Relaxed point defects in Hf4Li7CuO12 (P2)

Each is one defect in a periodic cell, named by the atoms that it adds and removes. Nearby atoms may have rearranged, and its site needn't be the most stable one. Unless it was free, the lattice is the bulk crystal's, which may come from another functional.

O in place of one Hf atom (Cu4Hf15Li28O49, charge -6), loosely relaxed in r2SCAN:
96
Lattice="4.1335 0 -9.9266 -10.7767 0 -0.0381 -3.3216 9.0123 -4.9823" pbc="T T T"
O -6.572 6.814 -13.655
O -9.239 8.369 -13.616
O -1.116 6.716 -13.55
O -3.835 8.433 -13.55
Li -5.325 5.145 -12.561
Li -8.238 6.842 -12.397
Hf -0.189 8.121 -12.418
Hf -5.599 8.221 -12.435
Li -0.435 5.153 -12.266
Li -2.867 6.8 -12.211
O -4.709 3.482 -11.591
O -4.725 6.727 -11.505
O -10.009 6.731 -11.357
O 0.762 3.831 -11.261
O -2.083 5.066 -11.301
O -1.874 8.398 -11.307
O -7.363 8.494 -11.331
O -7.676 5.164 -11.14
Li -6.211 3.833 -10.406
Li -9.136 8.328 -10.099
Hf -1.184 0.747 -10.019
Li -3.85 2.164 -10.001
Li 1.409 2.247 -9.952
Cu -3.402 5.586 -9.967
Cu -5.888 6.438 -9.99
Hf -6.632 0.873 -9.913
Hf -9.38 5.388 -9.937
Li -1.483 3.849 -9.829
Li -4.054 8.361 -9.679
O -5.131 4.671 -9.251
O -2.901 0.632 -8.874
O -0.293 5.051 -8.754
O -8.944 6.932 -8.762
O 2.433 0.658 -8.726
O -0.296 2.169 -8.715
O -8.658 3.843 -8.671
O -5.802 2.159 -8.589
O -11.316 8.478 -8.567
O -5.761 8.71 -8.555
O -3.17 6.898 -8.486
O -2.938 3.514 -8.437
O -6.577 6.354 -8.199
Li -2.093 5.246 -7.775
Hf -4.743 3.737 -7.656
Li -10.398 7.069 -7.572
Hf -7.486 7.965 -7.601
Li 0.557 0.677 -7.523
Li -7.531 2.378 -7.477
Hf 0.426 3.614 -7.483
Li -7.653 5.02 -7.534
Li -4.835 6.823 -7.524
Li -2.178 2.248 -7.373
Hf -2.245 8.231 -7.422
Li -5.128 0.768 -7.32
O -12.012 6.789 -6.351
O -9.283 8.347 -6.405
O -9.457 2.228 -6.26
O -6.683 3.866 -6.344
O -6.91 0.616 -6.197
O -1.204 3.792 -6.244
O -9.617 5.056 -6.183
O -4.335 5.223 -6.225
O -3.992 8.41 -6.241
O -1.596 0.712 -6.136
O -4.172 2.297 -6.141
O -6.855 6.963 -5.84
Cu -8.834 6.65 -5.195
Li -5.964 2.308 -5.059
Li -8.504 3.719 -5.133
Hf -8.62 0.776 -5
Hf -3.311 0.891 -4.96
Li -0.565 2.214 -4.955
Hf -11.35 5.344 -5.048
Hf -6.039 5.316 -5.011
Cu -3.426 6.665 -4.953
Li -3.486 3.826 -4.884
Li -11.539 8.357 -4.844
Li -6.092 8.359 -4.85
O -7.655 2.219 -3.954
O -7.755 5.052 -3.853
O -2.297 5.201 -3.856
O -4.972 0.613 -3.819
O 0.449 0.763 -3.789
O -2.56 2.403 -3.753
O -5.272 3.835 -3.752
O -10.745 3.841 -3.715
Li -6.687 0.676 -2.75
Li -9.842 2.294 -2.642
Li -4.335 2.352 -2.484
Hf -7.086 3.65 -2.467
Hf -1.681 3.748 -2.496
Li -1.854 0.764 -2.194
O -6.155 2.194 -1.31
O -0.842 2.265 -1.257
O -3.585 0.701 -1.192
O -9.074 0.667 -1.072

O in place of one Hf atom (Cu4Hf15Li28O49, charge -5, atomic moments summing to 1 μB), loosely relaxed in r2SCAN:
96
Lattice="4.1335 0 -9.9266 -10.7767 0 -0.0381 -3.3216 9.0123 -4.9823" pbc="T T T"
O -6.51 6.803 -13.657
O -9.22 8.374 -13.626
O -1.104 6.712 -13.544
O -3.828 8.462 -13.527
Li -5.343 5.163 -12.522
Li -8.228 6.843 -12.405
Hf -0.177 8.127 -12.42
Hf -5.579 8.247 -12.45
Li -0.438 5.168 -12.258
Li -2.848 6.799 -12.177
O -4.689 3.501 -11.563
O -9.992 6.74 -11.356
O 0.781 3.842 -11.271
O -2.109 5.085 -11.266
O -4.757 6.802 -11.339
O -1.872 8.391 -11.315
O -7.322 8.454 -11.31
O -7.635 5.168 -11.139
Li -6.238 3.763 -10.389
Li -9.162 8.33 -10.072
Hf -1.18 0.765 -10.029
Li -3.87 2.155 -10.015
Li 1.436 2.244 -9.962
Cu -3.515 5.434 -9.98
Hf -6.624 0.848 -9.947
Hf -9.367 5.385 -9.95
Li -1.435 3.839 -9.842
Cu -5.95 6.42 -9.825
Li -4.012 8.325 -9.773
O -5.191 4.732 -9.28
O -2.904 0.645 -8.874
O -0.278 5.07 -8.762
O -8.884 6.921 -8.763
O 2.45 0.657 -8.742
O -0.312 2.195 -8.743
O -8.653 3.84 -8.681
O -5.789 2.194 -8.65
O -11.302 8.462 -8.6
O -5.781 8.627 -8.635
O -2.985 3.583 -8.461
O -3.163 6.85 -8.528
O -6.55 6.315 -8.043
Li -2.078 5.243 -7.754
Hf -4.786 3.757 -7.638
Li -10.389 7.038 -7.603
Hf -7.497 7.975 -7.558
Li 0.546 0.694 -7.498
Li -7.548 2.369 -7.508
Hf 0.431 3.617 -7.496
Li -7.747 5.028 -7.455
Hf -2.234 8.203 -7.464
Li -5.107 0.761 -7.352
Li -2.202 2.288 -7.403
Li -4.787 6.876 -7.443
O -12.004 6.784 -6.36
O -9.297 8.362 -6.409
O -9.469 2.222 -6.275
O -1.209 3.808 -6.266
O -6.682 3.861 -6.336
O -3.986 8.39 -6.285
O -6.903 0.63 -6.208
O -1.607 0.748 -6.158
O -4.184 2.304 -6.189
O -9.596 5.058 -6.204
O -4.344 5.221 -6.212
O -6.922 6.984 -5.769
Li -5.987 2.308 -5.071
Li -8.54 3.72 -5.103
Hf -11.336 5.334 -5.06
Cu -8.898 6.665 -5.139
Hf -8.617 0.776 -5.019
Hf -3.321 0.903 -4.97
Li -0.562 2.197 -4.975
Hf -6.061 5.333 -5.003
Li -3.484 3.852 -4.879
Cu -3.404 6.666 -4.928
Li -11.505 8.352 -4.899
Li -6.127 8.366 -4.803
O -7.678 2.222 -3.941
O -2.274 5.2 -3.858
O -4.968 0.627 -3.814
O 0.452 0.736 -3.81
O -7.76 5.068 -3.821
O -2.545 2.382 -3.749
O -10.727 3.832 -3.731
O -5.281 3.845 -3.744
Li -6.704 0.675 -2.745
Li -9.795 2.277 -2.642
Li -4.326 2.352 -2.492
Hf -7.075 3.647 -2.477
Hf -1.657 3.747 -2.5
Li -1.827 0.749 -2.278
O -6.144 2.206 -1.307
O -0.829 2.256 -1.275
O -3.582 0.686 -1.215
O -9.069 0.654 -1.117

Li in place of one O atom (Cu4Hf16Li29O47, charge +1), loosely relaxed in r2SCAN:
96
Lattice="4.1335 0 -9.9266 -10.7767 0 -0.0381 -3.3216 9.0123 -4.9823" pbc="T T T"
Li -2.254 8.283 -14.38
O -9.212 8.351 -13.674
O -6.504 6.724 -13.625
O -1.195 6.759 -13.578
O -3.894 8.398 -13.565
Li -5.536 5.128 -12.566
Li -8.324 6.805 -12.548
Hf -0.174 8.164 -12.471
Li -0.297 5.186 -12.372
Hf -5.6 8.149 -12.44
Li -2.805 6.782 -12.291
O -4.582 3.771 -11.388
O -10.015 6.753 -11.353
O -1.908 8.425 -11.366
O 0.784 3.808 -11.297
O -4.626 6.721 -11.296
O -7.592 5.085 -11.162
O -2.192 5.09 -11.193
O -7.299 8.325 -11.242
Li -3.656 8.292 -10.186
Hf -3.996 5.193 -10.064
Cu -6.658 6.642 -10.145
Hf -6.567 0.808 -10.024
Li 1.448 2.107 -9.994
Li -3.928 2.157 -10.012
Li -1.252 3.786 -9.982
Hf -9.34 5.337 -10.048
Li -9.404 8.322 -9.965
Hf -1.303 0.827 -9.947
Li -6.814 3.767 -9.869
Cu -1.856 6.401 -9.362
O 2.47 0.582 -8.914
O -2.979 0.634 -8.754
O -5.864 2.263 -8.761
O -0.241 5.143 -8.845
O -5.616 5.186 -8.801
O -0.463 2.247 -8.714
O -3.311 3.742 -8.695
O -8.625 3.801 -8.74
O -8.58 6.722 -8.666
O -11.18 8.429 -8.721
O -5.902 8.489 -8.455
Li -7.678 2.291 -7.576
Li -5.02 6.734 -7.627
Li -2.292 2.303 -7.482
Hf -4.983 3.617 -7.487
Hf 0.435 3.666 -7.53
Li -7.716 5.148 -7.526
Li -10.323 6.76 -7.512
Hf -7.761 8.166 -7.509
Hf -2.056 8.214 -7.489
Li -4.998 0.646 -7.423
Li 0.258 0.732 -7.337
Li -2.432 5.045 -7.323
O -3.814 8.33 -6.453
Li -5.552 8.617 -6.414
O -6.934 0.671 -6.263
O -9.501 2.254 -6.321
O -1.26 3.816 -6.331
O -6.691 3.883 -6.347
O -9.631 5.13 -6.266
O -12.015 6.791 -6.31
O -6.587 6.891 -6.313
O -9.405 8.33 -6.313
O -4.16 2.214 -6.225
O -4.246 5.121 -6.224
O -1.572 0.631 -6.143
Li -8.535 3.787 -5.173
Hf -8.633 0.822 -5.087
Li -0.581 2.258 -5.082
Hf -11.341 5.294 -5.057
Cu -3.218 6.613 -5.085
Hf -3.27 0.79 -4.953
Li -5.957 2.158 -5.023
Hf -5.964 5.384 -5.043
Li -11.408 8.302 -4.957
Li -3.417 3.774 -4.878
Cu -8.787 6.603 -4.938
O 0.467 0.641 -3.857
O -7.79 2.258 -3.867
O -7.687 5.135 -3.902
O -5.014 0.656 -3.816
O -2.424 2.263 -3.809
O -5.263 3.852 -3.755
O -2.282 5.135 -3.846
O -10.688 3.802 -3.747
Li -1.179 0.821 -2.953
Li -6.963 0.736 -2.577
Li -9.669 2.379 -2.6
Hf -6.971 3.654 -2.608
Hf -1.627 3.657 -2.525
Li -4.294 2.292 -2.445
O -6.19 2.226 -1.32
O -0.791 2.176 -1.345
O -8.95 0.696 -1.219
O -3.727 0.642 -1.115

Li in place of one O atom (Cu4Hf16Li29O47, charge +3), loosely relaxed in r2SCAN:
96
Lattice="4.1335 0 -9.9266 -10.7767 0 -0.0381 -3.3216 9.0123 -4.9823" pbc="T T T"
O -6.578 6.815 -13.671
O -1.225 6.784 -13.584
O -9.255 8.425 -13.641
O -3.903 8.367 -13.626
Li -5.594 5.171 -12.567
Li -0.295 5.226 -12.377
Li -8.251 6.894 -12.437
Li -2.942 6.925 -12.419
Hf -5.61 8.217 -12.441
Hf -0.224 8.209 -12.445
O 0.792 3.852 -11.321
O -7.576 5.169 -11.279
O -10.117 6.766 -11.3
O -7.355 8.384 -11.314
O -1.985 8.442 -11.344
O -2.074 2.292 -11.168
O -4.635 3.822 -11.226
O -4.598 6.865 -11.197
O -2.23 5.194 -11.028
Li -0.957 3.769 -10.168
Li -3.831 8.514 -10.229
Li 1.389 2.158 -10.052
Li -9.276 8.333 -10.059
Hf -1.289 0.827 -9.964
Hf -6.72 0.875 -9.978
Li -3.981 2.063 -9.98
Hf -9.222 5.35 -10.043
Hf -4.075 5.256 -10.038
Cu -1.34 6.704 -10.029
Li -6.752 3.804 -9.932
Cu -6.654 6.735 -9.895
O -0.126 5.082 -8.88
O -2.972 0.722 -8.751
O 2.405 0.682 -8.804
O -0.348 2.235 -8.763
O -5.795 2.284 -8.756
O -8.532 3.835 -8.753
O -5.707 5.212 -8.785
O -11.418 8.176 -8.81
O -8.584 6.793 -8.713
O -5.949 8.408 -8.635
O -3.272 4.234 -8.416
Li -1.671 5.165 -8.042
Li 0.491 0.717 -7.597
Li -10.316 6.831 -7.637
Li -4.997 0.757 -7.46
Li -7.644 2.324 -7.46
Hf 0.543 3.626 -7.542
Li -7.725 5.221 -7.48
Hf -7.678 8.229 -7.5
Li -2.219 2.339 -7.434
Hf -5.07 3.73 -7.436
Hf -2.149 8.292 -7.344
Li -5.112 6.93 -7.216
O -1.494 6.536 -6.541
O -1.185 3.832 -6.425
Li -2.759 4.943 -6.411
O -3.936 8.345 -6.394
O -9.451 8.419 -6.409
O -9.482 2.254 -6.262
O -6.772 3.852 -6.283
O -9.609 5.165 -6.265
O -6.815 6.819 -6.262
O -7.007 0.675 -6.176
O -1.644 0.735 -6.191
O -4.205 2.312 -6.203
O -4.474 5.208 -6.072
Li -0.681 2.282 -5.132
Hf -11.299 5.342 -5.091
Cu -8.822 6.779 -5.136
Hf -8.714 0.83 -5.028
Hf -3.333 0.846 -5.005
Li -6.027 2.152 -5.025
Li -8.723 3.797 -5.019
Hf -6.172 5.383 -4.958
Li -6.184 8.362 -4.91
Li -3.726 3.729 -4.657
Li -11.547 8.424 -4.729
Cu -3.383 6.744 -4.628
O -2.329 5.075 -4.016
O 0.368 0.557 -3.802
O -5.058 0.7 -3.833
O -2.523 2.261 -3.77
O -10.692 3.837 -3.804
O -7.878 2.185 -3.695
O -7.826 5.112 -3.74
O -5.378 3.875 -3.65
Li -1.473 0.674 -2.688
Li -6.821 0.75 -2.655
Li -9.779 2.373 -2.582
Hf -1.651 3.686 -2.588
Li -4.288 2.272 -2.465
Hf -7.038 3.644 -2.511
O -11.554 2.254 -1.384
O -3.722 0.692 -1.19
O -9.015 0.641 -1.149

Li in place of one O atom (Cu4Hf16Li29O47, charge -1, atomic moments summing to 1.3 μB), loosely relaxed in r2SCAN:
96
Lattice="4.1335 0 -9.9266 -10.7767 0 -0.0381 -3.3216 9.0123 -4.9823" pbc="T T T"
O -6.543 6.785 -13.627
O -1.172 6.775 -13.609
O -9.216 8.424 -13.643
O -3.877 8.398 -13.61
Hf -5.591 8.203 -12.465
Li -5.67 5.195 -12.365
Li -8.225 6.946 -12.382
Li -2.907 6.901 -12.412
Hf -0.184 8.245 -12.423
Li -0.462 5.246 -12.278
O -1.926 8.415 -11.361
O 0.768 3.875 -11.329
O -7.585 5.159 -11.27
O -10.027 6.804 -11.316
O -4.707 6.765 -11.322
O -7.331 8.399 -11.346
O -4.659 3.844 -11.233
O -2.187 5.121 -11.21
Li -0.942 3.79 -10.256
Hf -6.605 0.824 -10.067
Li -6.572 3.827 -10.054
Hf -1.269 0.852 -9.953
Li 1.484 2.152 -10.03
Hf -9.236 5.385 -10.045
Li -3.961 8.418 -10.012
Li -3.957 2.249 -9.916
Hf -3.905 5.426 -9.88
Li -9.487 8.365 -9.873
Cu -6.344 6.788 -9.817
Cu -1.845 6.866 -9.771
O -0.124 5.048 -8.913
O -2.968 0.702 -8.79
O 2.454 0.684 -8.801
O -0.339 2.244 -8.765
O -5.703 5.146 -8.764
O -5.818 2.244 -8.741
O -8.546 3.845 -8.743
O -8.621 6.799 -8.687
O -11.289 8.429 -8.651
O -3.31 3.812 -8.615
O -5.985 8.447 -8.627
Li -1.776 4.919 -8.229
Li -4.893 0.729 -7.573
Li 0.538 0.71 -7.591
Li -10.402 6.935 -7.587
Li -7.621 2.283 -7.535
Li -2.288 2.394 -7.457
Hf 0.539 3.649 -7.533
Hf -5.038 3.678 -7.489
Li -7.663 5.197 -7.516
Hf -2.373 8.019 -7.549
Hf -7.711 8.23 -7.498
Li -5.025 6.896 -7.336
O -1.245 3.962 -6.5
Li -2.682 5.344 -6.428
O -6.762 3.838 -6.302
O -12.083 6.777 -6.28
O -6.761 6.797 -6.314
O -9.423 8.39 -6.331
O -4.065 8.366 -6.324
O -7.02 0.697 -6.163
O -1.638 0.715 -6.163
O 1.242 2.235 -6.243
O -4.2 2.268 -6.23
O -9.581 5.129 -6.248
O -4.413 5.094 -6.081
Li -0.613 2.164 -5.052
Hf -11.242 5.359 -5.055
Li -5.921 8.371 -5.094
Hf -8.747 0.805 -4.967
Hf -3.37 0.84 -5.027
Li -6.092 2.161 -4.976
Li -8.656 3.75 -5.05
Hf -6.11 5.335 -4.971
Cu -8.668 6.714 -5.032
Li -11.45 8.338 -5.038
Li -3.665 3.747 -4.744
Cu -3.355 6.711 -4.5
O -2.3 5.065 -4.025
O -5.05 0.691 -3.837
O 0.311 0.709 -3.812
O -7.929 2.27 -3.78
O -2.546 2.266 -3.778
O -10.708 3.808 -3.768
O -7.802 5.143 -3.816
O -5.387 3.83 -3.69
Li -1.532 0.704 -2.635
Li -9.782 2.276 -2.586
Li -4.404 2.294 -2.55
Hf -1.667 3.683 -2.585
Hf -7.141 3.683 -2.471
Li -7.282 0.695 -2.363
O -9.061 0.673 -1.25
O -6.223 2.258 -1.281
O -0.83 2.257 -1.328
O -3.708 0.694 -1.204

Li in place of one O atom (Cu4Hf16Li29O47, charge -3, atomic moments summing to 1.3 μB), loosely relaxed in r2SCAN:
96
Lattice="4.1335 0 -9.9266 -10.7767 0 -0.0381 -3.3216 9.0123 -4.9823" pbc="T T T"
O -6.619 6.839 -13.698
O -1.19 6.746 -13.602
O -3.898 8.372 -13.601
O -9.315 8.436 -13.488
Li -8.397 6.908 -12.593
Li -5.591 5.185 -12.493
Hf -5.65 8.185 -12.488
Li -0.226 5.213 -12.397
Li -2.984 6.868 -12.434
Hf -0.26 8.166 -12.417
O 0.825 3.824 -11.261
O -10.036 6.765 -11.292
O -4.742 6.751 -11.331
O -7.353 8.408 -11.322
O -1.977 8.396 -11.309
O -2.033 2.267 -11.191
O -4.659 3.811 -11.19
O -7.512 5.113 -11.2
O -2.219 5.122 -11.138
Li -6.505 3.722 -10.094
Li -0.98 3.872 -10.143
Cu -6.453 6.603 -10.073
Hf -6.609 0.685 -10.008
Li 1.568 2.183 -9.999
Hf -9.202 5.358 -10.034
Hf -1.177 0.862 -9.935
Li -9.463 8.395 -9.925
Li -4.092 8.422 -9.867
Li -3.986 2.163 -9.842
Hf -3.88 5.376 -9.8
Cu -1.939 6.974 -9.742
O -0.061 5.03 -8.908
O 2.411 0.647 -8.776
O -2.91 0.712 -8.834
O -5.901 2.207 -8.73
O -0.357 2.248 -8.706
O -8.537 3.814 -8.691
O -5.705 5.17 -8.705
O -8.526 6.806 -8.685
O -5.926 8.449 -8.692
O -11.168 8.506 -8.715
O -3.422 3.758 -8.519
Li -1.304 5.625 -7.865
Li -10.144 7.209 -7.738
Li -2.239 2.365 -7.588
Li 0.409 0.701 -7.461
Li -7.729 2.184 -7.538
Hf -5.214 3.612 -7.466
Hf 0.559 3.683 -7.461
Li -7.73 5.211 -7.455
Hf -7.59 8.259 -7.507
Li -5.033 6.957 -7.443
Hf -2.279 7.991 -7.39
Li -5.204 0.695 -7.314
Li -2.936 4.764 -6.964
O -11.459 6.895 -6.629
O -1.29 3.969 -6.491
O -9.308 8.461 -6.371
O -4.22 8.473 -6.362
O -6.862 3.825 -6.257
O -6.724 6.798 -6.304
O -7.053 0.7 -6.177
O -1.652 0.727 -6.195
O -4.335 2.208 -6.209
O 1.175 2.197 -6.216
O -9.591 5.063 -6.18
O -4.493 4.936 -6.012
Cu -3.184 6.585 -5.443
Cu -8.867 6.677 -5.199
Li -11.196 8.361 -5.235
Hf -11.59 5.504 -5.148
Li -5.871 8.361 -5.113
Hf -3.36 0.879 -5.045
Li -0.61 2.24 -5.032
Hf -8.775 0.8 -4.925
Li -6.125 2.177 -4.941
Li -8.907 3.806 -4.859
Hf -6.165 5.329 -4.937
Li -3.659 3.833 -4.636
O -5.017 0.704 -3.816
O -2.512 2.29 -3.793
O -10.75 3.875 -3.824
O 0.313 0.733 -3.742
O -7.943 2.28 -3.726
O -7.821 5.15 -3.734
O -2.403 5.122 -3.705
O -5.4 3.827 -3.64
Li -1.468 0.749 -2.644
Hf -1.575 3.669 -2.558
Li -7.118 0.752 -2.461
Li -9.731 2.174 -2.458
Li -4.358 2.342 -2.477
Hf -7.124 3.682 -2.415
O -11.533 2.243 -1.311
O -9.027 0.674 -1.209
O -3.63 0.722 -1.207

Li in place of one O atom (Cu4Hf16Li29O47, charge +2, atomic moments summing to 0.6 μB), loosely relaxed in r2SCAN:
96
Lattice="4.1335 0 -9.9266 -10.7767 0 -0.0381 -3.3216 9.0123 -4.9823" pbc="T T T"
O -6.573 6.813 -13.649
O -1.185 6.781 -13.601
O -9.243 8.443 -13.633
O -3.88 8.382 -13.627
Li -2.951 6.901 -12.461
Hf -5.593 8.223 -12.455
Li -5.654 5.196 -12.441
Li -8.225 6.951 -12.377
Hf -0.216 8.227 -12.422
Li -0.426 5.242 -12.285
O -4.634 3.831 -11.267
O 0.762 3.874 -11.331
O -7.604 5.181 -11.281
O -10.081 6.801 -11.308
O -4.654 6.801 -11.269
O -7.338 8.402 -11.334
O -1.966 8.397 -11.313
O -2.213 5.151 -11.12
Li 1.407 2.178 -10.06
Li -1.025 3.783 -10.148
Hf -9.267 5.38 -10.057
Li -3.945 8.445 -10.063
Hf -1.278 0.832 -9.98
Hf -6.705 0.868 -10.002
Li -3.965 2.127 -9.963
Hf -4.013 5.27 -10.028
Li -9.363 8.347 -9.99
Li -6.768 3.816 -9.936
Cu -6.575 6.746 -9.858
Cu -1.623 6.77 -9.914
O -0.174 5.117 -8.871
O -2.961 0.709 -8.783
O 2.412 0.681 -8.795
O -5.824 2.28 -8.754
O -0.359 2.251 -8.786
O -8.562 3.85 -8.77
O -5.658 5.195 -8.798
O -8.587 6.792 -8.714
O -11.348 8.318 -8.717
O -5.926 8.408 -8.653
O -3.274 3.963 -8.577
Li -1.776 5.121 -8.001
Li 0.476 0.706 -7.561
Hf 0.518 3.637 -7.555
Li -10.349 6.86 -7.635
Li -4.992 0.745 -7.482
Li -7.64 2.312 -7.488
Li -2.258 2.391 -7.492
Hf -5.028 3.704 -7.469
Li -7.725 5.205 -7.491
Hf -7.668 8.223 -7.518
Hf -2.198 8.231 -7.385
Li -5.049 6.904 -7.28
O -1.188 3.862 -6.434
O -1.413 6.607 -6.428
O -9.409 8.387 -6.385
O -3.97 8.36 -6.371
O -9.504 2.244 -6.292
O -6.752 3.847 -6.304
O -9.562 5.143 -6.274
O -6.766 6.816 -6.295
O -7.017 0.693 -6.175
O -1.627 0.72 -6.18
O -4.201 2.296 -6.207
Li -2.664 5.048 -6.097
O -4.424 5.187 -6.149
Li -0.674 2.262 -5.138
Li -8.599 3.772 -5.1
Hf -11.193 5.349 -5.068
Cu -8.68 6.732 -5.132
Hf -8.737 0.834 -5.016
Hf -3.338 0.836 -5.017
Li -6.053 2.147 -5.037
Hf -6.101 5.37 -4.991
Li -6.106 8.372 -4.961
Li -11.52 8.397 -4.824
Li -3.725 3.667 -4.658
Cu -3.339 6.734 -4.479
O -2.305 5.041 -4.101
O 0.359 0.617 -3.795
O -5.05 0.686 -3.841
O -7.886 2.232 -3.762
O -2.538 2.26 -3.763
O -10.695 3.839 -3.766
O -7.782 5.136 -3.805
O -5.365 3.862 -3.682
Li -6.937 0.703 -2.61
Li -1.529 0.698 -2.635
Li -9.789 2.37 -2.591
Hf -1.676 3.701 -2.587
Li -4.331 2.277 -2.479
Hf -7.059 3.653 -2.536
O -6.211 2.263 -1.293
O -0.821 2.269 -1.336
O -9.045 0.643 -1.183
O -3.704 0.693 -1.211

Li in place of one O atom (Cu4Hf16Li29O47, charge -2, atomic moments summing to 0.7 μB), loosely relaxed in r2SCAN:
96
Lattice="4.1335 0 -9.9266 -10.7767 0 -0.0381 -3.3216 9.0123 -4.9823" pbc="T T T"
O -6.562 6.803 -13.66
O -9.194 8.396 -13.67
O -1.171 6.761 -13.607
O -3.894 8.393 -13.594
Hf -0.149 8.218 -12.465
Li -8.238 6.912 -12.435
Li -2.936 6.919 -12.426
Hf -5.608 8.196 -12.443
Li -5.669 5.192 -12.312
Li -0.455 5.232 -12.275
O -1.898 8.446 -11.444
O 0.786 3.86 -11.316
O -7.562 5.138 -11.28
O -10.018 6.778 -11.327
O -4.722 6.777 -11.286
O -7.349 8.397 -11.34
O -2.106 2.261 -11.172
O -4.682 3.811 -11.19
O -2.176 5.113 -11.179
Li -0.96 3.806 -10.206
Hf -6.574 0.807 -10.096
Li -6.456 3.829 -10.115
Li 1.505 2.149 -10.032
Hf -9.196 5.369 -10.046
Cu -1.776 6.97 -9.963
Li -4.026 8.429 -9.97
Hf -1.273 0.849 -9.934
Li -3.965 2.249 -9.913
Li -9.492 8.371 -9.863
Hf -3.828 5.543 -9.735
Cu -6.286 6.805 -9.689
O -0.066 5.033 -8.905
O -2.967 0.715 -8.774
O 2.472 0.678 -8.82
O -0.326 2.234 -8.757
O -5.75 5.106 -8.762
O -5.798 2.224 -8.737
O -8.532 3.823 -8.736
O -8.593 6.796 -8.689
O -11.225 8.462 -8.652
O -6 8.504 -8.609
O -3.275 3.898 -8.493
Li -1.626 5.23 -8.184
Li 0.599 0.707 -7.651
Hf -2.413 7.933 -7.651
Li -10.378 6.986 -7.583
Li -4.929 0.731 -7.544
Li -7.627 2.255 -7.533
Li -2.275 2.428 -7.466
Hf 0.559 3.638 -7.521
Hf -5.075 3.681 -7.487
Li -7.625 5.193 -7.539
Hf -7.709 8.239 -7.482
Li -4.99 6.9 -7.298
Li -2.815 5.134 -6.668
O -1.226 3.904 -6.461
O -12.073 6.699 -6.42
O -6.788 3.834 -6.286
O -6.768 6.796 -6.299
O -4.074 8.342 -6.303
O -9.424 8.389 -6.319
O -7.004 0.678 -6.182
O -1.664 0.716 -6.152
O 1.262 2.224 -6.247
O -4.238 2.262 -6.226
O -9.598 5.118 -6.225
O -4.444 5.049 -6.007
Li -0.619 2.178 -5.099
Hf -11.309 5.353 -5.076
Li -5.886 8.363 -5.12
Hf -8.737 0.771 -4.971
Hf -3.4 0.858 -5.032
Li -8.72 3.735 -4.996
Cu -8.728 6.682 -5.031
Li -11.453 8.349 -5.038
Li -6.127 2.175 -4.939
Hf -6.147 5.323 -4.942
Cu -3.362 6.744 -4.753
Li -3.697 3.77 -4.699
O -2.312 5.108 -3.971
O -5.066 0.695 -3.823
O 0.306 0.7 -3.816
O -7.954 2.274 -3.768
O -2.575 2.293 -3.789
O -10.718 3.806 -3.79
O -7.831 5.154 -3.769
O -5.42 3.822 -3.658
Li -1.502 0.7 -2.645
Li -9.78 2.237 -2.615
Hf -1.66 3.675 -2.592
Li -4.427 2.317 -2.533
Hf -7.183 3.696 -2.412
Li -7.32 0.697 -2.343
O -0.819 2.23 -1.357
O -9.041 0.665 -1.246
O -3.712 0.695 -1.189

Li in place of one O atom (Cu4Hf16Li29O47, charge -4, atomic moments summing to 0.7 μB), loosely relaxed in r2SCAN:
96
Lattice="4.1335 0 -9.9266 -10.7767 0 -0.0381 -3.3216 9.0123 -4.9823" pbc="T T T"
O -6.617 6.836 -13.708
O -1.185 6.741 -13.604
O -3.907 8.367 -13.604
O -9.302 8.44 -13.444
Li -8.398 6.905 -12.59
Hf -5.659 8.183 -12.488
Li -5.629 5.175 -12.422
Li -0.208 5.216 -12.418
Li -2.982 6.871 -12.431
Hf -0.264 8.184 -12.43
O 0.833 3.814 -11.266
O -10.046 6.757 -11.289
O -4.742 6.77 -11.32
O -7.352 8.401 -11.321
O -1.988 8.429 -11.349
O -2.034 2.28 -11.184
O -4.667 3.814 -11.182
O -7.511 5.116 -11.21
O -2.217 5.134 -11.131
Li -0.968 3.861 -10.166
Hf -6.556 0.603 -10.054
Li -6.464 3.7 -10.103
Li 1.61 2.144 -9.999
Hf -9.197 5.352 -10.038
Cu -6.397 6.611 -9.983
Hf -1.195 0.865 -9.928
Li -9.472 8.413 -9.915
Li -4.074 8.399 -9.879
Li -4.017 2.169 -9.844
Cu -1.856 6.998 -9.812
Hf -3.839 5.434 -9.732
O -0.058 5 -8.925
O 2.432 0.639 -8.795
O -2.923 0.706 -8.833
O -5.872 2.178 -8.732
O -0.368 2.236 -8.688
O -8.542 3.804 -8.688
O -5.74 5.117 -8.726
O -8.531 6.803 -8.689
O -5.946 8.446 -8.694
O -11.092 8.556 -8.722
O -3.414 3.764 -8.506
Li -1.331 5.611 -7.929
Li -10.142 7.234 -7.741
Li -7.711 2.167 -7.586
Li -2.241 2.404 -7.573
Hf -5.21 3.603 -7.475
Hf 0.557 3.685 -7.452
Li -7.712 5.206 -7.457
Hf -7.599 8.257 -7.497
Li 0.352 0.717 -7.43
Li -5.002 6.993 -7.418
Hf -2.289 7.957 -7.444
Li -5.206 0.711 -7.313
Li -2.972 4.845 -6.958
O -11.48 6.854 -6.693
O -1.309 3.974 -6.494
O -9.319 8.455 -6.362
O -4.294 8.482 -6.374
O -6.862 3.822 -6.259
O -6.736 6.786 -6.311
O -7.057 0.712 -6.182
O -1.647 0.724 -6.199
O -4.333 2.197 -6.206
O 1.156 2.204 -6.201
O -9.593 5.068 -6.181
O -4.497 4.91 -5.994
Cu -3.141 6.699 -5.387
Li -11.206 8.341 -5.273
Hf -11.611 5.51 -5.164
Cu -8.863 6.625 -5.091
Li -5.861 8.373 -5.126
Hf -3.361 0.874 -5.047
Li -0.606 2.228 -5.025
Hf -8.773 0.786 -4.92
Li -6.134 2.187 -4.928
Hf -6.155 5.32 -4.942
Li -8.932 3.794 -4.844
Li -3.657 3.826 -4.64
O -5.007 0.714 -3.812
O -2.5 2.278 -3.8
O -10.751 3.883 -3.826
O 0.304 0.729 -3.746
O -7.969 2.304 -3.725
O -2.412 5.096 -3.715
O -7.82 5.165 -3.728
O -5.407 3.821 -3.631
Li -1.458 0.744 -2.67
Hf -1.566 3.655 -2.556
Li -9.724 2.165 -2.461
Li -4.382 2.335 -2.483
Li -7.195 0.767 -2.402
Hf -7.147 3.702 -2.398
O -11.513 2.227 -1.33
O -8.982 0.706 -1.25
O -3.65 0.725 -1.203
